Relaxed point defects in MgGa2SiN4 (I-42m)

Each is one defect in a periodic cell, named by the atoms that it adds and removes. Nearby atoms may have rearranged, and its site needn't be the most stable one. Unless it was free, the lattice is the bulk crystal's, which may come from another functional.

Ge in place of one Mg atom (Ga20GeMg9N40Si10, charge +2), relaxed in r2SCAN:
80
Lattice="-4.538 0 8.5054 -9.076 4.538 0 -6.807 -6.807 -4.2527" pbc="T T T"
N -7.974 -5.636 -3.287
N -10.026 -3.591 -3.219
Ga -11.346 -4.538 -2.132
Ga -6.768 -4.521 -2.084
Ga -9.062 -2.272 -2.128
Ga -13.596 -2.235 -2.085
Ga -11.322 0.004 -2.124
N -10.335 -5.802 -1.041
N -12.354 -3.279 -1.036
N -7.808 -3.288 -1.028
N -14.872 -1.262 -1
N -10.337 -1.279 -1.031
N -5.804 -1.265 -1.013
N -12.295 1.315 -1.039
N -7.825 1.273 -1.033
Mg -13.618 -4.532 -0.003
Mg -9.076 -4.536 -0.003
Si -15.881 -2.27 0.018
Si -11.345 -2.273 -0.006
Si -6.806 -2.277 0.006
Mg -13.585 0.026 0.009
Mg -9.076 -0.011 -0.002
Mg -4.564 0.016 0.02
Si -11.336 2.278 0.039
Si -6.819 2.278 -0.043
N -14.876 -3.272 1.035
N -10.347 -3.292 1.021
N -5.805 -3.283 1.03
N -16.903 -1.268 1.03
N -12.341 -1.266 1.018
N -7.818 -1.278 1.025
N -3.27 -1.252 1.025
N -10.33 1.27 1.028
N -5.859 1.316 1.033
N -7.904 3.37 0.964
Ga -11.377 -4.526 2.088
Ga -18.135 -2.304 2.092
Ga -13.61 -2.257 2.126
Ga -9.089 -2.277 2.121
Ga -4.543 -2.277 2.128
Ga -15.881 -0.018 2.129
Ga -11.342 -0.012 2.132
Ga -6.826 -0.004 2.121
Ga -2.285 -0.034 2.159
Ga -9.108 2.253 2.161
N -8.125 -3.592 3.212
N -17.146 -3.524 3.232
N -12.595 -3.543 3.225
N -14.618 -1.011 3.241
N -10.072 -1.009 3.231
N -5.548 -1.001 3.211
N -12.606 1.001 3.223
N -8.073 1.016 3.224
N -10.076 3.537 3.239
N -10.168 -5.635 3.293
Si -13.601 -4.551 4.211
Mg -6.826 -2.29 4.211
Si -13.609 0 4.248
Si -9.075 0.001 4.249
Si -4.541 -0.004 4.23
Si -9.077 -4.547 4.297
Mg -15.856 -2.287 4.273
Mg -11.341 -2.264 4.259
Mg -11.341 2.25 4.253
N -10.077 -3.538 5.294
N -17.144 -1.014 5.29
N -12.611 -1.002 5.279
N -8.054 -1.009 5.266
N -14.624 1.018 5.267
N -10.073 0.999 5.284
N -5.54 1.001 5.259
N -12.609 3.535 5.258
Ga -6.822 0.025 6.336
Ga -13.586 2.252 6.331
Ga -9.068 -2.246 6.387
Ga -11.341 -0.009 6.377
Ga -9.073 2.266 6.374
N -5.709 -1.175 7.54
N -7.806 1.247 7.481
Ge -4.538 -0.001 8.501

Ge in place of one Mg atom (Ga20GeMg9N40Si10), loosely relaxed in r2SCAN:
80
Lattice="-4.538 0 8.5054 -9.076 4.538 0 -6.807 -6.807 -4.2527" pbc="T T T"
N -8.042 -5.578 -3.212
N -10.057 -3.561 -3.227
Ga -11.346 -4.54 -2.128
Ga -6.771 -4.543 -2.118
Ga -9.069 -2.278 -2.123
Ga -13.614 -2.246 -2.139
Ga -11.35 -0.005 -2.114
N -10.338 -5.806 -1.034
N -12.353 -3.271 -1.04
N -7.799 -3.281 -1.031
N -14.88 -1.29 -1.024
N -10.34 -1.275 -1.028
N -5.806 -1.26 -1.016
N -12.437 1.175 -0.998
N -7.826 1.266 -1.028
Mg -9.065 -4.544 -0.007
Si -15.883 -2.287 -0.002
Si -11.345 -2.274 -0.007
Si -6.807 -2.271 0.001
Mg -13.656 -0.051 0.043
Mg -9.09 -0.003 -0.003
Mg -4.552 -0.001 0.018
Si -11.429 2.184 0.006
Si -6.825 2.277 -0.025
N -14.882 -3.294 1.025
N -10.329 -3.269 1.007
N -5.814 -3.278 1.028
N -16.87 -1.267 1.01
N -12.354 -1.294 1.034
N -7.815 -1.259 1.009
N -3.296 -1.29 1.031
N -10.373 1.235 1.03
N -5.837 1.293 1.028
N -7.866 3.316 0.997
Ga -11.325 -4.541 2.11
Ga -18.137 -2.26 2.108
Ga -13.615 -2.298 2.132
Ga -9.063 -2.266 2.125
Ga -4.56 -2.281 2.138
Ga -15.885 0.001 2.137
Ga -11.36 -0.027 2.14
Ga -6.825 -0.001 2.123
Ga -2.274 -0.037 2.133
Ga -9.116 2.262 2.118
N -9.91 -5.396 3.148
N -12.594 -3.559 3.231
N -17.154 -3.531 3.226
N -7.998 -3.461 3.244
N -14.616 -1.027 3.223
N -10.084 -1.015 3.23
N -5.545 -0.992 3.223
N -12.623 0.99 3.233
N -8.092 1.004 3.218
N -10.092 3.515 3.241
Si -13.604 -4.556 4.241
Si -4.54 0.004 4.244
Mg -6.813 2.264 4.235
Si -8.998 -4.471 4.255
Mg -15.875 -2.282 4.256
Mg -11.337 -2.284 4.256
Mg -6.777 -2.234 4.291
Si -13.62 -0.021 4.251
Si -9.089 -0.005 4.251
Mg -11.362 2.255 4.259
N -10.062 -3.53 5.276
N -17.128 -1 5.267
N -12.608 -1.019 5.275
N -8.091 -1 5.278
N -14.621 0.977 5.27
N -10.092 1 5.279
N -5.547 1.007 5.261
N -12.619 3.535 5.273
Ga -9.079 -2.272 6.396
Ga -11.351 -0.007 6.381
Ga -6.811 -0.014 6.378
Ga -13.633 2.251 6.367
Ga -9.08 2.254 6.382
N -5.975 -1.455 7.391
N -7.81 1.248 7.492
Ge -4.56 0.029 8.265

Ge in place of one Mg atom (Ga20GeMg9N40Si10, charge +1, atomic moments summing to 0.7 μB), loosely relaxed in r2SCAN:
80
Lattice="-4.538 0 8.5054 -9.076 4.538 0 -6.807 -6.807 -4.2527" pbc="T T T"
N -7.988 -5.624 -3.262
N -10.032 -3.581 -3.222
Ga -11.344 -4.536 -2.13
Ga -6.766 -4.534 -2.102
Ga -9.062 -2.275 -2.124
Ga -13.606 -2.238 -2.111
Ga -11.331 0.001 -2.115
N -10.333 -5.802 -1.039
N -12.352 -3.272 -1.039
N -7.798 -3.284 -1.03
N -14.874 -1.273 -1.008
N -10.335 -1.276 -1.028
N -5.803 -1.258 -1.011
N -12.365 1.246 -1.016
N -7.824 1.273 -1.028
Mg -9.067 -4.538 -0.006
Si -15.881 -2.275 0.011
Si -11.342 -2.272 -0.005
Si -6.804 -2.272 0.005
Mg -13.617 -0.01 0.026
Mg -9.081 -0.004 0
Mg -4.557 0.014 0.023
Si -11.39 2.225 0.035
Si -6.827 2.288 -0.033
N -14.877 -3.279 1.033
N -10.334 -3.278 1.014
N -5.807 -3.278 1.031
N -16.885 -1.263 1.023
N -12.346 -1.28 1.028
N -7.814 -1.265 1.018
N -3.286 -1.27 1.035
N -10.353 1.25 1.037
N -5.851 1.314 1.031
N -7.899 3.358 0.975
Ga -11.344 -4.531 2.1
Ga -18.136 -2.277 2.103
Ga -13.61 -2.276 2.133
Ga -9.073 -2.267 2.124
Ga -4.551 -2.277 2.139
Ga -15.878 -0.007 2.134
Ga -11.352 -0.021 2.143
Ga -6.824 0.004 2.122
Ga -2.274 -0.034 2.146
Ga -9.112 2.261 2.142
N -10.019 -5.493 3.229
N -17.149 -3.524 3.23
N -12.59 -3.55 3.229
N -8.054 -3.519 3.228
N -14.615 -1.017 3.236
N -10.076 -1.011 3.235
N -5.546 -0.99 3.217
N -12.614 0.997 3.233
N -8.081 1.014 3.223
N -10.082 3.529 3.244
Si -13.592 -4.559 4.225
Mg -6.798 -2.257 4.249
Si -4.537 0.004 4.238
Mg -6.81 2.273 4.245
Si -9.024 -4.495 4.285
Mg -15.861 -2.285 4.268
Mg -11.336 -2.273 4.262
Si -13.614 -0.008 4.255
Si -9.079 0.001 4.253
Mg -11.349 2.254 4.259
N -10.064 -3.528 5.293
N -17.13 -1.004 5.285
N -12.607 -1.008 5.281
N -8.068 -1.002 5.274
N -14.621 1.003 5.273
N -10.079 1.001 5.284
N -5.54 1.008 5.262
N -12.611 3.538 5.265
Ga -9.072 -2.252 6.396
Ga -11.344 -0.004 6.383
Ga -6.813 0.008 6.357
Ga -13.607 2.257 6.351
Ga -9.075 2.263 6.381
N -5.852 -1.323 7.482
N -7.806 1.249 7.486
Ge -4.543 0.006 8.359

Ge in place of one Mg atom (Ga20GeMg9N40Si10, charge +2), loosely relaxed in HSE06:
80
Lattice="-4.538 0 8.5054 -9.076 4.538 0 -6.807 -6.807 -4.2527" pbc="T T T"
N -7.971 -5.638 -3.289
N -10.027 -3.593 -3.214
Ga -11.348 -4.54 -2.131
Ga -6.767 -4.523 -2.083
Ga -9.06 -2.272 -2.13
Ga -13.599 -2.233 -2.086
Ga -11.325 0.005 -2.123
N -10.336 -5.808 -1.048
N -12.352 -3.274 -1.041
N -7.804 -3.285 -1.033
N -14.872 -1.262 -1.001
N -10.341 -1.283 -1.037
N -5.804 -1.272 -1.018
N -12.284 1.326 -1.038
N -7.819 1.277 -1.036
Mg -13.619 -4.532 -0.006
Mg -9.076 -4.537 -0.007
Si -15.879 -2.266 0.021
Si -11.346 -2.272 -0.004
Si -6.807 -2.276 0.008
Mg -13.581 0.029 0.007
Mg -9.076 -0.013 -0.005
Mg -4.565 0.015 0.016
Si -11.329 2.288 0.044
Si -6.82 2.281 -0.04
Ge -9.074 4.536 0.005
N -14.878 -3.272 1.037
N -10.348 -3.291 1.022
N -5.805 -3.28 1.031
N -16.903 -1.268 1.034
N -12.341 -1.268 1.023
N -7.82 -1.281 1.029
N -3.27 -1.25 1.03
N -10.329 1.272 1.03
N -5.862 1.316 1.037
N -7.907 3.369 0.966
Ga -11.378 -4.525 2.086
Ga -18.136 -2.304 2.091
Ga -13.612 -2.258 2.125
Ga -9.091 -2.277 2.122
Ga -4.543 -2.278 2.128
Ga -15.88 -0.016 2.126
Ga -11.343 -0.011 2.131
Ga -6.825 -0.006 2.12
Ga -2.278 -0.037 2.161
Ga -9.111 2.254 2.164
N -8.133 -3.602 3.209
N -17.151 -3.528 3.225
N -12.597 -3.546 3.22
N -14.616 -1.007 3.236
N -10.07 -1.004 3.229
N -5.543 -0.998 3.209
N -12.611 0.996 3.221
N -8.076 1.012 3.219
N -10.071 3.539 3.243
N -10.176 -5.641 3.293
Si -13.599 -4.549 4.214
Mg -6.829 -2.292 4.207
Si -4.539 -0.003 4.231
Mg -11.342 2.247 4.25
Si -9.083 -4.553 4.299
Mg -15.856 -2.288 4.268
Mg -11.34 -2.265 4.257
Si -13.612 0 4.252
Si -9.074 0.002 4.253
N -10.078 -3.541 5.297
N -17.145 -1.015 5.291
N -12.612 -1 5.281
N -8.053 -1.008 5.269
N -14.626 1.018 5.272
N -10.074 0.997 5.288
N -5.538 1 5.262
N -12.611 3.535 5.262
Ga -6.824 0.03 6.336
Ga -13.586 2.251 6.332
Ga -9.066 -2.249 6.385
Ga -11.341 -0.012 6.378
Ga -9.072 2.265 6.373
N -5.703 -1.165 7.539
N -7.802 1.252 7.48

Ge in place of one Mg atom (Ga20GeMg9N40Si10, charge +1, atomic moments summing to 0.7 μB), loosely relaxed in HSE06:
80
Lattice="-4.538 0 8.5054 -9.076 4.538 0 -6.807 -6.807 -4.2527" pbc="T T T"
N -7.985 -5.629 -3.261
N -10.03 -3.585 -3.218
Ga -11.344 -4.538 -2.128
Ga -6.766 -4.535 -2.103
Ga -9.061 -2.275 -2.125
Ga -13.606 -2.239 -2.112
Ga -11.335 -0.002 -2.117
N -10.334 -5.806 -1.042
N -12.35 -3.27 -1.041
N -7.796 -3.282 -1.035
N -14.878 -1.279 -1.013
N -10.339 -1.28 -1.032
N -5.805 -1.264 -1.015
N -12.366 1.244 -1.02
N -7.822 1.277 -1.029
Mg -9.067 -4.538 -0.006
Si -15.88 -2.275 0.016
Si -11.342 -2.273 -0.003
Si -6.805 -2.273 0.005
Mg -13.618 -0.013 0.026
Mg -9.083 -0.005 0
Mg -4.558 0.01 0.023
Si -11.391 2.225 0.029
Si -6.828 2.289 -0.03
N -14.878 -3.279 1.038
N -10.335 -3.278 1.019
N -5.806 -3.275 1.033
N -16.882 -1.263 1.027
N -12.344 -1.281 1.032
N -7.812 -1.267 1.021
N -3.282 -1.274 1.037
N -10.354 1.256 1.039
N -5.853 1.315 1.034
N -7.902 3.36 0.976
Ga -11.346 -4.53 2.101
Ga -18.134 -2.275 2.104
Ga -13.609 -2.276 2.133
Ga -9.073 -2.266 2.124
Ga -4.55 -2.278 2.139
Ga -15.876 -0.004 2.134
Ga -11.35 -0.019 2.14
Ga -6.822 0.002 2.123
Ga -2.274 -0.037 2.146
Ga -9.112 2.262 2.145
N -10.019 -5.49 3.223
N -12.593 -3.552 3.229
N -17.152 -3.526 3.229
N -8.054 -3.52 3.225
N -14.611 -1.014 3.233
N -10.073 -1.006 3.231
N -5.54 -0.988 3.216
N -12.614 0.994 3.231
N -8.082 1.011 3.219
N -10.078 3.532 3.242
Si -13.59 -4.561 4.228
Mg -6.798 -2.257 4.248
Si -4.536 0.004 4.241
Mg -6.809 2.271 4.247
Si -9.027 -4.497 4.279
Mg -15.86 -2.284 4.268
Mg -11.336 -2.271 4.261
Si -13.614 -0.006 4.256
Si -9.078 0.002 4.254
Mg -11.349 2.255 4.26
N -10.064 -3.533 5.292
N -17.135 -1.003 5.284
N -12.61 -1.005 5.284
N -8.071 -1.001 5.278
N -14.621 1.001 5.278
N -10.079 0.999 5.289
N -5.538 1.003 5.269
N -12.613 3.539 5.273
Ga -9.073 -2.257 6.393
Ga -11.346 -0.005 6.384
Ga -6.818 0.009 6.359
Ga -13.61 2.256 6.353
Ga -9.075 2.263 6.381
N -5.858 -1.325 7.477
N -7.805 1.252 7.488
Ge -4.545 0.004 8.358

Ge in place of one Mg atom (Ga20GeMg9N40Si10), loosely relaxed in HSE06:
80
Lattice="-4.538 0 8.5054 -9.076 4.538 0 -6.807 -6.807 -4.2527" pbc="T T T"
N -8.043 -5.58 -3.204
N -10.06 -3.561 -3.225
Ga -11.347 -4.54 -2.128
Ga -6.776 -4.543 -2.117
Ga -9.069 -2.278 -2.126
Ga -13.615 -2.248 -2.139
Ga -11.355 -0.007 -2.117
N -10.341 -5.812 -1.038
N -12.35 -3.267 -1.042
N -7.796 -3.275 -1.034
N -14.883 -1.292 -1.028
N -10.344 -1.278 -1.034
N -5.807 -1.267 -1.02
N -12.434 1.18 -1.003
N -7.818 1.27 -1.027
Mg -9.065 -4.544 -0.01
Si -15.882 -2.284 0.002
Si -11.344 -2.273 -0.003
Si -6.809 -2.269 0.003
Mg -13.655 -0.048 0.04
Mg -9.09 -0.004 -0.006
Mg -4.551 -0.003 0.014
Si -11.426 2.186 0.003
Si -6.826 2.282 -0.016
N -14.881 -3.291 1.028
N -10.329 -3.268 1.01
N -5.813 -3.274 1.03
N -16.868 -1.266 1.015
N -12.354 -1.294 1.036
N -7.814 -1.258 1.015
N -3.294 -1.292 1.033
N -10.371 1.24 1.03
N -5.836 1.292 1.029
N -7.87 3.316 1.004
Ga -11.326 -4.538 2.108
Ga -18.134 -2.261 2.108
Ga -13.613 -2.297 2.132
Ga -9.064 -2.265 2.125
Ga -4.557 -2.282 2.139
Ga -15.884 0.006 2.136
Ga -11.358 -0.025 2.134
Ga -6.821 -0.001 2.124
Ga -2.274 -0.039 2.134
Ga -9.117 2.263 2.121
N -9.908 -5.395 3.138
N -12.599 -3.563 3.23
N -17.155 -3.539 3.222
N -8.004 -3.465 3.242
N -14.613 -1.022 3.219
N -10.083 -1.009 3.226
N -5.538 -0.989 3.222
N -12.623 0.984 3.23
N -8.093 1.001 3.214
N -10.088 3.52 3.241
Mg -6.812 2.263 4.236
Si -13.601 -4.558 4.25
Si -9.003 -4.474 4.253
Mg -15.876 -2.28 4.252
Mg -11.338 -2.283 4.253
Mg -6.778 -2.235 4.288
Si -13.623 -0.019 4.254
Si -9.088 -0.003 4.253
Si -4.538 0.005 4.251
Mg -11.362 2.254 4.259
N -10.067 -3.535 5.277
N -17.133 -1.001 5.268
N -12.609 -1.017 5.276
N -8.093 -0.999 5.28
N -14.622 0.976 5.275
N -10.091 0.997 5.284
N -5.546 1.003 5.269
N -12.62 3.534 5.281
Ga -9.081 -2.276 6.39
Ga -11.352 -0.01 6.382
Ga -6.815 -0.013 6.378
Ga -13.631 2.247 6.368
Ga -9.077 2.253 6.378
N -5.977 -1.458 7.38
N -7.806 1.253 7.494
Ge -4.563 0.027 8.263
